Orthorhombic TbRu2GeC from first principles

This crystal was derived from YRu2GeC (Cmcm; itself a constructed crystal) by replacing Y by Tb.

Structure relaxed by PBEsol in a DFT program. Also run on that structure: r2SCAN. Relaxed separately: the machine-learned potential PET-OMat-S.

Computing times, on virtual CPUs of a shared AMD EPYC server
Method | k-points | One run
PBEsol | 9×9×4 | 1.7 min on 4 CPUs
r2SCAN | 9×9×4 | 74 s on 4 CPUs
PET-OMat-S | n/a | under 1 s on 1 CPU
One run is the wall time to compute the 10-atom cell from scratch, at fixed geometry with those k-points, plus any analysis of its bands, orbitals and charges, which differs between methods.

The formation energy's elemental references include diamond-cubic C. PBEsol: Without U the 4f levels lie too near the Fermi level. r2SCAN: Without U the 4f levels lie too near the Fermi level. The density of states is a broadened average over interpolated bands, and can be 20% or more from the value at the Fermi level itself. Bulk TbRu2GeC was computed with parallel spins. At its relaxed geometry under PBEsol, the lower of two antiparallel starts ends within 15 meV per magnetic atom, so the true order is left open.

data_TbRu2GeC
_symmetry_space_group_name_H-M 'Cmcm'
_symmetry_Int_Tables_number 63
_cell_length_a 3.843
_cell_length_b 11.044
_cell_length_c 7.185
_cell_angle_alpha 90
_cell_angle_beta 90
_cell_angle_gamma 90
loop_
_atom_site_label
_atom_site_fract_x
_atom_site_fract_y
_atom_site_fract_z
C1 0 0 0
Ge1 0 0.2674 0.25
Tb1 0 0.5472 0.25
Ru1 0 0.1624 0.5572

Formation energy (eV/atom): PBEsol gives −0.489, PET-OMat-S gives −0.501
Spin moment per atom (μB): PBEsol gives 1.21, r2SCAN gives 1.22
Volume per atom (Å³): PBEsol gives 15.25, PET-OMat-S gives 15.82
Bulk modulus (GPa): PET-OMat-S gives 167
Density of states at E_F (states/eV per atom): PBEsol gives 1.91, r2SCAN gives 0.50

It has no band gap in PBEsol, and the states at the Fermi level are mainly Tb f.

At 0 K, PET-OMat-S finds no imaginary vibration in a supercell of 80 atoms.